Relaxed point defects in InAlB2O6 (R-3)

Each is one defect in a periodic cell, named by the atoms that it adds and removes. Nearby atoms may have rearranged, and its site needn't be the most stable one. Unless it was free, the lattice is the bulk crystal's, which may come from another functional.

Al in place of one O atom (Al12B22In11O65, charge -2, atomic moments summing to 0.8 μB), loosely relaxed in r2SCAN:
110
Lattice="-2.3235 -1.3415 9.7582 -9.294 2.683 -4.8791 2.3235 -9.3904 -4.8791" pbc="T T T"
Al -7.056 -4.005 -7.909
O -7.959 -2.967 -6.694
O -7.272 -5.301 -6.487
B -6.861 -6.637 -6.365
O -5.552 -6.901 -6.297
O -3.1 -7.841 -6.199
B -2.303 -6.721 -6.244
Al -6.454 -3.767 -5.6
In -4.612 -5.278 -4.761
In -6.986 -1.406 -4.74
O 0.725 -6.982 -3.911
B -0.055 -8.081 -3.677
O -1.411 -7.941 -3.602
O -1.739 -5.266 -3.564
O -8.505 1.127 -3.59
B -4.646 -8.022 -3.515
O -6.012 -7.896 -3.537
O -3.84 -6.916 -3.509
O -4.097 -1.294 -3.502
B -9.326 0.027 -3.491
O -6.008 0.132 -3.51
O -8.507 -7.008 -3.429
B -2.286 -4 -3.442
O -8.799 -1.213 -3.411
O -3.615 -3.872 -3.293
O -8.34 -3.835 -3.303
O -6.499 -5.319 -3.207
B -6.993 -4.06 -3.127
O -6.158 -3.011 -3.021
Al -2.33 -6.73 -2.429
Al -6.945 1.332 -2.449
Al -7.004 -6.759 -2.327
Al -4.596 -2.712 -2.26
B 0.009 -5.439 -1.54
O -0.82 -6.505 -1.42
O -2.9 -8.152 -1.313
O -0.488 -4.157 -1.333
O -0.931 -1.488 -1.34
B -6.984 -1.32 -1.259
B -2.297 -1.344 -1.31
O -7.538 -0.062 -1.297
O -2.883 -0.105 -1.316
O -5.419 -6.531 -1.208
O -3.228 -5.557 -1.249
O -7.989 -5.505 -1.196
B -4.598 -5.426 -1.209
O -3.083 -2.457 -1.191
O -7.823 -2.394 -1.164
O -5.604 -1.453 -1.205
O -5.093 -4.163 -1.065
In -4.601 -8.107 0.017
In -2.263 -4.065 0.026
In -6.917 -4.004 -0.018
In -4.664 0.004 0.003
In -9.299 0.115 -0.019
In 0.06 -8.038 0.083
O -8.743 -3.856 1.05
O -8.296 -6.606 1.119
B -9.303 -2.604 1.219
O -6.357 -7.973 1.303
O -1.8 -7.972 1.322
B -6.93 -6.73 1.281
O -3.707 -6.566 1.321
O -6.183 -5.588 1.33
O -1.532 -5.597 1.342
B -4.619 -2.669 1.341
O -5.981 -2.535 1.275
O -1.403 -2.508 1.327
O -8.52 -1.482 1.276
O -3.844 -1.533 1.314
O -6.391 0.119 1.314
O -1.753 0.096 1.266
B -2.341 -6.717 1.352
O -4.031 -3.911 1.38
Al -2.312 -9.416 2.412
Al -6.954 -1.298 2.391
Al -2.346 -1.29 2.443
Al -4.685 -5.354 2.451
Al -0.031 -5.327 2.531
B -7.108 -3.973 3.366
O -7.465 -2.672 3.389
O -0.801 -9.204 3.504
O -3.259 -8.213 3.535
B -0.049 -8.047 3.545
O -5.146 -6.809 3.536
O -5.717 -4.213 3.546
O -10.076 -1.129 3.531
O -0.806 -0.967 3.539
O -3.28 -0.107 3.5
B -9.269 -0.037 3.547
B -4.629 -0.002 3.528
O -0.659 -6.807 3.556
O -3.163 -5.068 3.559
O -0.996 -4.095 3.604
B -2.357 -3.95 3.561
O -2.919 -2.704 3.592
O -5.431 -1.118 3.563
O -7.899 -0.118 3.559
O -9.846 1.217 3.617
In -2.424 -6.633 4.792
In -4.745 -2.73 4.85
O -1.379 -5.205 6.107
O -3.816 -4.225 6.2
O -1.746 -2.624 6.165
B -2.344 -1.386 6.236
O -3.715 -1.258 6.162
O -6.164 -0.267 6.199
B -6.976 -1.379 6.257
Al -2.269 -4.041 7.299
In -2.326 -1.396 9.69

B in place of one O atom (Al11B23In11O65, charge +1), loosely relaxed in r2SCAN:
110
Lattice="-2.3235 -1.3415 9.7582 -9.294 2.683 -4.8791 2.3235 -9.3904 -4.8791" pbc="T T T"
Al -7.173 -4.053 -7.483
O -5.674 -6.96 -6.307
B -7.026 -6.733 -6.286
B -2.313 -6.708 -6.281
O -3.147 -7.817 -6.223
O -7.519 -5.435 -6.226
O -7.905 -2.847 -6.233
In -4.713 -5.611 -5.051
In 2.314 -9.387 -4.884
In -6.986 -1.318 -4.937
B -4.843 -3.514 -4.592
O -6.06 -3.073 -3.773
O 0.691 -6.918 -3.66
O 0.544 -9.285 -3.573
B -0.079 -8.062 -3.592
O -6.052 -7.956 -3.558
O -1.438 -7.922 -3.578
O -3.892 -6.957 -3.57
O -1.855 -5.225 -3.611
B -2.351 -3.955 -3.559
O -8.333 -3.885 -3.58
O -8.707 -1.266 -3.606
B -9.301 -0.016 -3.581
O -6.023 0.104 -3.592
O -8.507 1.105 -3.627
B -4.682 -8.082 -3.528
O -8.517 -6.92 -3.545
B -6.996 -4.152 -3.536
O -3.741 -3.689 -3.497
O -4.046 -1.214 -3.476
O -6.483 -5.37 -3.426
Al -2.375 -6.687 -2.458
Al -6.984 1.298 -2.506
Al -7.003 -6.733 -2.383
Al -4.573 -2.594 -2.243
O -0.797 -6.498 -1.36
O -3.297 -5.451 -1.364
B 0.002 -5.381 -1.364
O -7.734 -2.5 -1.382
B -6.994 -1.347 -1.354
O -2.927 -8.118 -1.33
O -5.459 -6.471 -1.27
B -4.672 -5.343 -1.342
O -5.242 -4.082 -1.305
O -0.56 -4.127 -1.337
O -0.932 -1.452 -1.322
O -5.616 -1.44 -1.308
B -2.296 -1.314 -1.293
O -7.577 -0.11 -1.344
O -2.896 -0.08 -1.285
O -7.952 -5.508 -1.231
O -3.08 -2.445 -1.221
In -0.015 -8.062 -0.002
In -4.659 -8.04 -0.002
In -2.306 -4.059 0.006
In -6.989 -4.032 0.029
In -9.314 -0.001 -0.015
In -4.681 0.023 -0.001
O -1.748 -7.963 1.308
O -6.433 -7.947 1.291
B -2.323 -6.712 1.315
O -3.687 -6.56 1.27
O -1.51 -5.597 1.295
O -4.07 -3.927 1.269
B -9.321 -2.707 1.329
B -4.656 -2.681 1.319
O -6.026 -2.55 1.271
O -1.374 -2.569 1.299
O -8.515 -1.597 1.28
O -3.876 -1.544 1.32
O -6.421 0.065 1.305
B -6.994 -6.695 1.369
O -8.376 -6.571 1.375
O -6.23 -5.555 1.394
O -8.748 -3.97 1.353
Al -2.326 -9.383 2.447
Al 0.002 -5.377 2.426
Al -4.641 -5.331 2.416
Al -6.979 -1.364 2.414
Al -2.357 -1.343 2.416
O -5.172 -6.8 3.462
O -3.096 -5.133 3.515
O -0.931 -4.145 3.539
O -5.467 -4.004 3.502
B -2.301 -4.01 3.509
O -7.543 -2.775 3.547
O -2.877 -2.764 3.542
O -10.087 -1.135 3.516
O -0.869 -1.115 3.548
O -7.93 -0.127 3.547
B -9.295 -0.007 3.523
B -4.674 0.024 3.531
O -0.806 -9.176 3.573
O -3.271 -8.196 3.554
B -0.021 -8.045 3.57
O -0.592 -6.793 3.562
O -5.461 -1.106 3.567
O -3.302 -0.112 3.56
O -9.885 1.236 3.575
B -6.763 -3.836 3.954
In -2.393 -6.669 4.817
In -4.565 -2.601 4.889
O -1.398 -5.263 6.173
O -3.851 -4.21 6.19
O -1.758 -2.591 6.182
B -6.968 -1.326 6.231
B -2.324 -1.337 6.232
O -3.696 -1.201 6.219
O -6.193 -0.193 6.2
Al -2.323 -4.024 7.304

B in place of one O atom (Al11B23In11O65, charge +3), loosely relaxed in r2SCAN:
110
Lattice="-2.3235 -1.3415 9.7582 -9.294 2.683 -4.8791 2.3235 -9.3904 -4.8791" pbc="T T T"
Al -7.467 -4.207 -7.166
O -3.154 -7.796 -6.186
B -2.353 -6.682 -6.22
O -7.894 -2.817 -6.158
B -6.997 -6.757 -6.102
O -5.622 -6.814 -6.11
O -7.625 -5.517 -6.017
In -6.954 -1.29 -4.837
In -4.582 -5.49 -4.738
O -6.152 -2.944 -3.68
B -0.052 -8.122 -3.608
O -1.399 -7.996 -3.579
O 0.739 -6.973 -3.642
O -1.737 -5.325 -3.58
B -2.292 -4.063 -3.565
B -6.979 -4.05 -3.586
O -8.347 -3.921 -3.552
O -3.666 -3.917 -3.618
O -8.721 -1.227 -3.576
O -4.076 -1.223 -3.559
O -8.518 1.168 -3.557
B -4.649 -8.1 -3.493
O -6.016 -7.95 -3.519
O -8.493 -6.951 -3.498
O -3.836 -6.987 -3.48
O -6.388 -5.299 -3.548
B -9.304 0.018 -3.537
O -6.03 0.172 -3.539
Al -4.619 -2.678 -2.523
Al -6.967 -6.729 -2.399
Al -2.282 -6.749 -2.417
Al -7.002 1.357 -2.406
B -4.587 -5.399 -1.352
O -5.137 -4.131 -1.423
O -3.149 -2.486 -1.353
O -7.803 -2.401 -1.406
O -5.63 -1.492 -1.356
O -0.991 -1.531 -1.374
B -2.361 -1.368 -1.374
B -6.989 -1.287 -1.396
O -2.869 -8.156 -1.287
O -7.559 -8.148 -1.266
O -5.43 -6.483 -1.262
O -0.727 -6.539 -1.326
O -3.224 -5.522 -1.309
B -0.002 -5.374 -1.293
O -0.565 -4.14 -1.308
O -2.902 -0.101 -1.299
O -7.559 -0.05 -1.308
O -7.906 -5.51 -1.219
In -6.849 -3.866 -0.301
In -0.083 -0.14 -0.118
In -4.622 -8.062 -0.011
In -2.327 -4.003 -0.01
In -9.293 -0.028 0.032
In -4.684 -0.037 -0.031
In -0.101 -8.111 0.125
O -6.496 -7.87 1.323
O -3.761 -6.556 1.336
O -1.563 -5.581 1.309
O -6.32 -5.394 1.342
O -8.554 -4.006 1.321
O -4.068 -3.938 1.32
B -4.642 -2.686 1.334
O -6.028 -2.592 1.296
O -1.378 -2.547 1.309
O -8.451 -1.593 1.331
O -3.858 -1.562 1.307
O -6.39 0.054 1.32
O -1.699 0.076 1.321
O -1.812 -7.942 1.38
B -2.381 -6.686 1.361
B -9.209 -2.71 1.373
B -6.961 -6.657 1.497
O -8.202 -6.199 1.986
B -7.565 -4.794 2.083
Al -0.036 -5.359 2.406
Al -2.349 -9.391 2.47
Al -4.573 -5.308 2.505
Al -2.33 -1.364 2.458
Al -6.943 -1.314 2.462
B -6.888 -3.88 3.34
O -5.29 -6.762 3.533
B -4.626 -0.02 3.544
O -0.79 -9.175 3.614
O -3.312 -8.151 3.579
B 0.012 -8.049 3.597
O -0.555 -6.796 3.59
O -3.097 -5.145 3.58
O -5.577 -4.123 3.612
O -0.945 -4.148 3.571
B -2.309 -4.008 3.556
O -2.906 -2.777 3.57
O -7.521 -2.709 3.64
O -0.791 -1.171 3.593
O -10.087 -1.135 3.567
O -5.424 -1.138 3.562
O -7.924 -0.111 3.576
O -3.255 -0.137 3.573
B -9.295 -0.007 3.56
In -2.33 -6.69 4.848
In -4.628 -2.663 4.922
O -1.275 -5.35 6.223
O -3.812 -4.292 6.176
O -1.741 -2.626 6.208
B -6.98 -1.316 6.231
O -3.685 -1.21 6.222
O -6.19 -0.191 6.212
B -2.314 -1.37 6.251
Al -2.305 -4.073 7.303

B in place of one O atom (Al11B23In11O65, charge +5), loosely relaxed in r2SCAN:
110
Lattice="-2.3235 -1.3415 9.7582 -9.294 2.683 -4.8791 2.3235 -9.3904 -4.8791" pbc="T T T"
Al -7.134 -4.161 -7.728
O -7.454 -5.331 -6.286
O -7.667 -2.837 -6.3
O -5.556 -6.748 -6.151
B -2.302 -6.724 -6.177
B -6.933 -6.621 -6.236
O -3.114 -7.829 -6.108
B -6.432 -2.66 -5.658
In -4.51 -5.435 -4.748
In -7.372 -0.63 -4.598
O -6.264 -3.026 -4.362
B -7.071 -4.109 -3.799
O 0.675 -6.952 -3.735
B -0.092 -8.094 -3.604
O -8.463 -6.927 -3.612
O -6.371 -5.248 -3.613
O -8.383 -3.887 -3.643
O -8.513 1.065 -3.567
B -4.63 -8.043 -3.535
O -1.442 -7.973 -3.53
O -5.997 -7.936 -3.548
O -3.839 -6.934 -3.467
O -1.741 -5.287 -3.513
B -2.314 -4.044 -3.486
O -3.695 -3.895 -3.494
O -4.1 -1.311 -3.527
O -8.889 -1.238 -3.406
O -5.97 0.162 -3.405
Al -6.955 -6.692 -2.464
Al -2.297 -6.724 -2.396
Al -4.456 -2.672 -2.269
Al -6.933 1.401 -2.303
O -7.942 -5.504 -1.413
O -7.728 -2.508 -1.386
O -7.534 -8.091 -1.341
O -2.911 -8.146 -1.276
O -5.444 -6.461 -1.275
O -0.635 -6.505 -1.342
O -3.237 -5.495 -1.269
B -4.61 -5.371 -1.315
B 0.117 -5.391 -1.302
O -5.199 -4.102 -1.333
O -5.583 -1.524 -1.276
O -0.883 -1.51 -1.31
B -6.96 -1.364 -1.328
B -2.245 -1.364 -1.284
O -7.533 -0.108 -1.299
O -2.857 -0.135 -1.304
O -10.061 1.654 -1.342
O -0.351 -4.131 -1.2
O -3.025 -2.499 -1.194
In -6.988 -4.135 -0.142
In -0.055 -8.121 -0.004
In -4.625 -8.043 0.044
In -9.297 0.033 -0.022
In -4.603 -0.021 -0.023
In -2.281 -4.08 0.056
O -8.343 -6.645 1.23
O -8.713 -4.012 1.187
O -6.378 -7.973 1.349
O -1.754 -7.978 1.317
B -6.967 -6.739 1.348
O -3.705 -6.608 1.345
O -1.544 -5.606 1.337
O -4.107 -3.979 1.339
B -9.26 -2.721 1.276
O -8.436 -1.608 1.3
O -6.365 0.101 1.255
O -1.79 0.079 1.304
B -2.331 -6.736 1.353
O -6.254 -5.558 1.431
O -1.491 -2.517 1.389
O -3.999 -1.581 1.381
B -4.627 -2.757 1.501
B -0.159 -2.65 1.501
O -6.113 -2.773 1.82
Al -6.99 -1.113 2.375
Al -2.307 -9.403 2.451
Al -4.605 -5.439 2.466
Al -0.054 -5.411 2.497
Al -2.381 -1.304 2.489
B -6.485 -3.564 2.969
O -7.77 -3.289 3.45
O -10.045 -1.06 3.403
B -9.272 0.092 3.441
O -0.788 -9.203 3.538
B -0.023 -8.071 3.487
O -0.597 -6.824 3.55
O -3.269 -8.194 3.57
O -5.211 -6.806 3.617
O -3.122 -5.141 3.568
O -5.578 -4.247 3.633
O -0.971 -4.144 3.619
B -2.339 -4.008 3.575
O -2.937 -2.764 3.595
O -5.534 -1.139 3.626
O -3.331 -0.157 3.592
O -7.921 -0.132 3.592
B -4.702 -0.02 3.586
In -2.371 -6.667 4.829
In -4.607 -2.675 4.981
O -1.332 -5.286 6.191
O -3.845 -4.262 6.247
O -1.726 -2.598 6.163
B -2.293 -1.342 6.205
O -3.663 -1.219 6.22
O -6.145 -0.255 6.223
B -6.921 -1.368 6.285
Al -2.295 -4.035 7.247
In -2.358 -1.362 9.701

B in place of one O atom (Al11B23In11O65, charge -1), loosely relaxed in r2SCAN:
110
Lattice="-2.3235 -1.3415 9.7582 -9.294 2.683 -4.8791 2.3235 -9.3904 -4.8791" pbc="T T T"
Al -7.014 -4.074 -7.387
O -3.116 -7.821 -6.19
O -5.667 -6.945 -6.243
B -7.015 -6.766 -6.245
B -2.297 -6.703 -6.225
O -7.651 -5.544 -6.24
B -5.39 -3.877 -6.172
O -7.946 -2.788 -6.205
In -6.96 -1.348 -4.892
In -4.664 -5.375 -4.81
B -0.034 -8.066 -3.554
O -1.403 -7.928 -3.558
O -8.504 -6.913 -3.551
O 0.757 -6.94 -3.59
O -8.361 -3.891 -3.569
O -6.177 -2.916 -3.573
O -8.72 -1.265 -3.573
B -9.303 -0.018 -3.557
O -6.018 0.119 -3.556
O -8.509 1.099 -3.595
B -4.659 -8.028 -3.531
O -6.027 -7.907 -3.546
O -3.867 -6.902 -3.541
O -1.731 -5.26 -3.543
B -6.989 -4.037 -3.495
B -2.304 -3.999 -3.483
O -4.055 -1.245 -3.523
O -6.443 -5.277 -3.413
O -3.645 -3.878 -3.401
Al -6.994 -6.697 -2.396
Al -2.332 -6.686 -2.429
Al -4.64 -2.687 -2.415
Al -6.989 1.328 -2.437
O -2.905 -8.114 -1.313
O -5.462 -6.484 -1.25
O -0.809 -6.474 -1.312
O -7.952 -5.488 -1.276
O -3.293 -5.497 -1.286
B -4.663 -5.361 -1.298
B -0.018 -5.347 -1.334
O -5.235 -4.109 -1.264
O -0.596 -4.096 -1.313
O -7.762 -2.49 -1.329
O -3.124 -2.447 -1.26
O -5.601 -1.476 -1.314
O -0.957 -1.46 -1.326
B -6.973 -1.367 -1.342
B -2.33 -1.334 -1.323
O -7.546 -0.119 -1.317
O -2.903 -0.085 -1.313
In -4.646 -8.049 0.021
In 0.001 -8.041 -0.004
In -6.989 -4.036 0.033
In -2.341 -4.027 0.005
In -9.283 0.017 -0.004
In -4.661 -0.002 -0.009
In -0.026 -0.029 -0.019
O -8.374 -6.633 1.21
O -8.782 -3.912 1.197
O -6.4 -7.97 1.329
O -1.756 -7.956 1.3
B -2.328 -6.704 1.33
O -3.697 -6.572 1.31
O -1.536 -5.578 1.311
O -4.092 -3.937 1.294
B -9.314 -2.662 1.3
B -4.669 -2.686 1.342
O -1.382 -2.572 1.304
O -6.04 -2.538 1.305
O -3.874 -1.561 1.329
O -8.508 -1.539 1.325
O -6.4 0.114 1.312
O -1.785 0.073 1.29
B -7.009 -6.735 1.357
O -6.24 -5.585 1.427
Al -2.322 -9.385 2.442
Al -0.005 -5.371 2.436
Al -2.344 -1.352 2.437
Al -6.968 -1.301 2.448
Al -4.635 -5.352 2.469
B -0.022 -8.048 3.548
O -5.132 -6.79 3.545
O -0.611 -6.803 3.536
O -5.466 -3.982 3.508
B -2.305 -4.016 3.542
B -9.298 0.013 3.538
B -4.646 0.03 3.538
O -0.803 -9.18 3.551
O -3.248 -8.204 3.572
O -3.088 -5.144 3.556
O -0.934 -4.147 3.563
B -6.85 -3.882 3.601
O -2.89 -2.774 3.559
O -0.848 -1.186 3.56
O -10.082 -1.119 3.559
O -5.436 -1.084 3.561
O -7.927 -0.079 3.557
O -3.281 -0.111 3.561
O -9.891 1.251 3.556
O -7.468 -2.636 3.657
In -2.34 -6.696 4.873
In -4.614 -2.638 4.907
O -1.392 -5.211 6.187
O -3.827 -4.217 6.199
O -1.741 -2.577 6.197
B -6.971 -1.347 6.229
B -2.316 -1.329 6.223
O -3.689 -1.203 6.201
O -6.178 -0.217 6.198
Al -2.319 -4.012 7.316

B in place of one O atom (Al11B23In11O65, charge -3), loosely relaxed in r2SCAN:
110
Lattice="-2.3235 -1.3415 9.7582 -9.294 2.683 -4.8791 2.3235 -9.3904 -4.8791" pbc="T T T"
Al -7.003 -4.014 -7.354
O -8.174 -2.789 -6.603
O -5.65 -6.924 -6.274
B -6.997 -6.76 -6.274
O -7.654 -5.554 -6.294
O -3.105 -7.829 -6.205
B -2.301 -6.705 -6.237
B -5.635 -3.603 -5.895
In -6.796 -1.771 -5.01
In -4.734 -5.225 -4.89
O 0.792 -6.992 -3.705
B -0.017 -8.083 -3.601
B -4.662 -7.992 -3.57
O -6.031 -7.913 -3.571
O -1.391 -7.937 -3.578
O -8.517 -6.914 -3.558
O -3.88 -6.867 -3.586
O -1.718 -5.264 -3.555
O -8.704 -1.292 -3.579
B -9.267 -0.052 -3.587
O -6.023 0.092 -3.554
O -8.498 1.091 -3.61
B -2.29 -3.995 -3.463
O -8.335 -3.903 -3.549
O -4.067 -1.275 -3.491
O -6.451 -5.347 -3.361
B -6.957 -4.087 -3.345
O -3.621 -3.891 -3.318
O -6.199 -3.005 -3.1
Al -2.37 -6.699 -2.455
Al -9.273 -2.673 -2.452
Al -6.976 1.306 -2.472
Al -6.993 -6.747 -2.382
Al -4.62 -2.712 -2.315
B -0.163 -5.353 -1.473
O -2.908 -8.121 -1.339
O -5.453 -6.536 -1.252
O -0.922 -6.495 -1.29
O -7.951 -5.511 -1.253
O -3.292 -5.538 -1.275
O -0.701 -4.082 -1.347
B -6.974 -1.358 -1.311
O -0.939 -1.441 -1.334
B -2.308 -1.324 -1.313
O -7.54 -0.105 -1.329
O -2.889 -0.077 -1.322
B -4.658 -5.409 -1.246
O -7.805 -2.451 -1.232
O -3.112 -2.426 -1.212
O -5.598 -1.466 -1.229
O -5.178 -4.157 -1.11
In -4.652 -8.091 0.016
In 0.052 -7.997 -0.014
In -2.337 -4.048 0.017
In -9.282 0.004 -0.019
In -4.647 0.006 -0.015
In -6.983 -4.027 0.061
O -8.782 -3.882 1.171
O -6.394 -7.969 1.324
O -1.749 -7.973 1.281
B -2.319 -6.72 1.324
O -8.344 -6.596 1.262
O -3.686 -6.588 1.308
O -6.172 -5.6 1.347
O -1.525 -5.6 1.318
O -4.037 -3.927 1.334
B -4.624 -2.679 1.341
B -9.299 -2.624 1.263
O -1.356 -2.581 1.291
O -5.978 -2.517 1.264
O -3.83 -1.552 1.331
O -8.485 -1.506 1.29
O -1.773 0.05 1.265
O -6.383 0.153 1.285
B -6.976 -6.716 1.361
Al -2.322 -9.394 2.419
Al -2.314 -1.361 2.432
Al -6.918 -1.256 2.392
Al -4.644 -5.356 2.468
O -0.795 -9.193 3.52
O -3.247 -8.197 3.55
B -0.016 -8.057 3.538
O -5.145 -6.798 3.531
O -0.604 -6.814 3.516
O -3.079 -5.155 3.547
O -5.453 -4.058 3.519
O -0.94 -4.14 3.532
B -2.308 -4.018 3.533
O -7.286 -2.537 3.52
O -10.071 -1.166 3.518
O -0.823 -1.189 3.549
O -5.36 -1.064 3.53
O -7.916 -0.076 3.528
B -9.295 -0.049 3.533
B -4.594 0.051 3.527
B -6.859 -3.862 3.588
O -2.884 -2.771 3.564
O -3.23 -0.074 3.553
O -9.891 1.212 3.564
In -2.314 -6.69 4.878
In -4.679 -2.667 4.876
In -11.602 1.334 4.882
O -1.375 -5.141 6.087
O -3.819 -4.21 6.187
O -1.746 -2.568 6.182
B -6.999 -1.379 6.229
B -2.329 -1.329 6.201
O -3.702 -1.216 6.174
O -6.172 -0.253 6.178
Al -2.299 -4.015 7.313

B in place of one O atom (Al11B23In11O65, charge +2, atomic moments summing to 0.8 μB), loosely relaxed in r2SCAN:
110
Lattice="-2.3235 -1.3415 9.7582 -9.294 2.683 -4.8791 2.3235 -9.3904 -4.8791" pbc="T T T"
Al -7.178 -4.044 -7.498
O -5.663 -6.905 -6.305
B -7.022 -6.701 -6.285
B -2.33 -6.702 -6.262
O -3.164 -7.805 -6.202
O -7.509 -5.402 -6.22
O -7.902 -2.835 -6.235
In -4.659 -5.67 -4.992
In -7.022 -1.289 -4.949
B -4.834 -3.441 -4.509
O -6.045 -3.05 -3.764
O 0.686 -6.913 -3.668
O 0.547 -9.28 -3.574
B -0.079 -8.06 -3.592
O -6.042 -7.953 -3.562
O -1.438 -7.922 -3.566
O -8.5 -6.912 -3.556
O -1.863 -5.235 -3.61
B -6.978 -4.151 -3.568
B -2.347 -3.972 -3.574
O -8.305 -3.9 -3.582
O -8.714 -1.265 -3.604
B -9.302 -0.01 -3.572
O -6.029 0.086 -3.584
O -8.502 1.107 -3.622
B -4.678 -8.103 -3.509
O -3.881 -6.972 -3.534
O -6.407 -5.365 -3.523
O -3.784 -3.749 -3.53
O -4.059 -1.257 -3.491
Al -6.986 1.304 -2.504
Al -6.987 -6.731 -2.4
Al -2.357 -6.697 -2.43
Al -4.581 -2.585 -2.185
O -0.79 -6.497 -1.353
O -3.292 -5.444 -1.36
B 0.005 -5.375 -1.366
O -7.732 -2.491 -1.383
O -2.929 -8.125 -1.316
O -5.453 -6.47 -1.282
O -7.932 -5.495 -1.284
B -4.666 -5.344 -1.334
O -5.248 -4.085 -1.312
O -0.564 -4.124 -1.343
O -5.623 -1.425 -1.287
O -0.933 -1.449 -1.328
B -7.003 -1.333 -1.345
B -2.294 -1.313 -1.295
O -7.585 -0.095 -1.34
O -2.904 -0.083 -1.289
O -3.073 -2.452 -1.223
In -4.666 -8.055 0.003
In -0.027 -8.065 -0.009
In -2.292 -4.059 0.018
In -6.997 -4.031 0.028
In -9.324 0.003 -0.021
In -4.673 0.027 0.013
O -1.754 -7.967 1.309
O -6.427 -7.946 1.297
B -2.328 -6.717 1.322
O -3.696 -6.571 1.286
O -1.509 -5.606 1.296
O -8.757 -3.964 1.337
O -4.068 -3.931 1.267
B -9.33 -2.699 1.321
B -4.656 -2.685 1.321
O -6.029 -2.563 1.286
O -1.373 -2.562 1.304
O -8.52 -1.592 1.282
O -3.878 -1.548 1.319
O -6.416 0.054 1.316
B -6.996 -6.695 1.363
O -8.376 -6.565 1.358
O -6.234 -5.553 1.402
Al -2.331 -9.384 2.449
Al 0.004 -5.375 2.428
Al -4.634 -5.337 2.403
Al -6.985 -1.373 2.411
Al -2.353 -1.339 2.414
O -3.291 -8.18 3.546
B -0.009 -8.046 3.546
O -5.212 -6.784 3.52
O -3.103 -5.137 3.515
O -0.936 -4.148 3.537
O -5.47 -4.033 3.511
B -2.306 -4.015 3.506
O -7.559 -2.825 3.544
O -2.878 -2.765 3.54
O -10.096 -1.123 3.504
O -0.856 -1.09 3.545
B -9.297 -0.001 3.514
B -4.681 0.014 3.534
O -0.801 -9.171 3.569
O -0.58 -6.793 3.551
O -5.472 -1.117 3.569
O -7.932 -0.145 3.551
O -3.309 -0.123 3.56
O -9.877 1.244 3.566
B -6.763 -3.876 3.895
In -2.376 -6.67 4.808
In -0.004 -10.727 4.868
In -4.556 -2.582 4.884
O -1.409 -5.255 6.165
O -3.889 -4.209 6.186
O -1.764 -2.586 6.174
B -6.975 -1.352 6.232
B -2.317 -1.326 6.231
O -3.689 -1.19 6.222
O -6.197 -0.222 6.205
Al -2.332 -4.018 7.297

B in place of one O atom (Al11B23In11O65, charge +4, atomic moments summing to 0.8 μB), loosely relaxed in r2SCAN:
110
Lattice="-2.3235 -1.3415 9.7582 -9.294 2.683 -4.8791 2.3235 -9.3904 -4.8791" pbc="T T T"
Al -7.159 -4.146 -7.684
O -7.699 -2.867 -6.392
O -7.518 -5.382 -6.285
B -2.314 -6.702 -6.157
B -6.96 -6.645 -6.226
O -3.123 -7.806 -6.088
O -5.582 -6.747 -6.138
B -6.462 -2.52 -5.658
In -4.54 -5.381 -4.744
O -6.063 -3.464 -4.714
In -7.319 -0.687 -4.58
B -6.983 -4.222 -3.925
O 0.676 -6.965 -3.745
O -8.266 -3.842 -3.713
B -0.095 -8.101 -3.602
O -8.489 -6.92 -3.599
O -8.507 1.087 -3.558
O -6.009 -7.964 -3.516
B -4.64 -8.039 -3.521
O -1.444 -7.968 -3.527
O -3.857 -6.92 -3.479
O -6.37 -5.364 -3.548
O -1.734 -5.282 -3.515
B -2.304 -4.039 -3.471
O -3.678 -3.887 -3.454
O -4.145 -1.31 -3.519
O -8.889 -1.217 -3.387
O -5.976 0.205 -3.356
Al -6.97 -6.715 -2.435
Al -2.308 -6.72 -2.4
Al -6.946 1.412 -2.292
Al -4.445 -2.668 -2.242
O -0.655 -6.492 -1.353
O -7.948 -5.508 -1.388
B 0.132 -5.383 -1.35
O -7.724 -2.501 -1.385
O -7.535 -8.079 -1.304
O -2.917 -8.148 -1.271
O -3.236 -5.492 -1.262
B -4.61 -5.376 -1.299
O -5.198 -4.104 -1.323
O -5.587 -1.527 -1.251
O -0.897 -1.485 -1.299
B -6.964 -1.355 -1.313
B -2.255 -1.343 -1.268
O -7.531 -0.1 -1.265
O -2.884 -0.123 -1.295
O -5.439 -6.466 -1.239
O -0.361 -4.126 -1.232
O -3.021 -2.487 -1.175
In -6.996 -4.136 -0.144
In -0.057 -8.101 -0.012
In -9.311 0.021 -0.003
In -4.624 -0.002 -0.006
In -4.629 -8.052 0.058
In -2.24 -4.081 0.054
O -8.736 -4.004 1.146
O -1.747 -7.983 1.314
O -8.342 -6.618 1.273
O -3.695 -6.605 1.349
O -1.515 -5.622 1.321
O -4.082 -3.976 1.331
B -9.271 -2.715 1.26
O -8.444 -1.603 1.291
O -6.367 0.101 1.291
O -1.798 0.07 1.305
O -6.38 -7.945 1.373
B -6.965 -6.711 1.372
B -2.321 -6.739 1.353
O -6.247 -5.532 1.442
O -1.479 -2.506 1.38
O -3.985 -1.578 1.371
B -4.615 -2.755 1.481
B -0.141 -2.635 1.492
O -6.089 -2.771 1.766
Al -7.017 -1.138 2.398
Al -2.313 -9.399 2.46
Al -4.595 -5.428 2.467
Al -0.022 -5.406 2.472
Al -2.384 -1.314 2.491
B -6.485 -3.557 2.931
O -7.746 -3.226 3.355
O -10.082 -1.028 3.429
B -0.025 -8.074 3.487
O -0.589 -6.822 3.514
O -0.777 -1.066 3.548
B -9.292 0.09 3.472
O -0.799 -9.2 3.552
O -3.279 -8.177 3.572
O -5.225 -6.784 3.627
O -3.116 -5.14 3.568
O -5.564 -4.218 3.614
O -0.966 -4.148 3.617
B -2.331 -4.006 3.576
O -2.939 -2.768 3.598
O -5.542 -1.145 3.632
O -3.34 -0.163 3.593
O -7.937 -0.14 3.617
B -4.711 -0.026 3.591
In -2.356 -6.669 4.825
In -4.619 -2.674 4.988
O -1.341 -5.262 6.175
O -1.736 -2.583 6.167
B -2.314 -1.335 6.207
O -3.686 -1.224 6.224
O -6.141 -0.254 6.232
O -3.84 -4.253 6.253
B -6.942 -1.352 6.316
Al -2.293 -4.014 7.264
In -2.349 -1.359 9.722
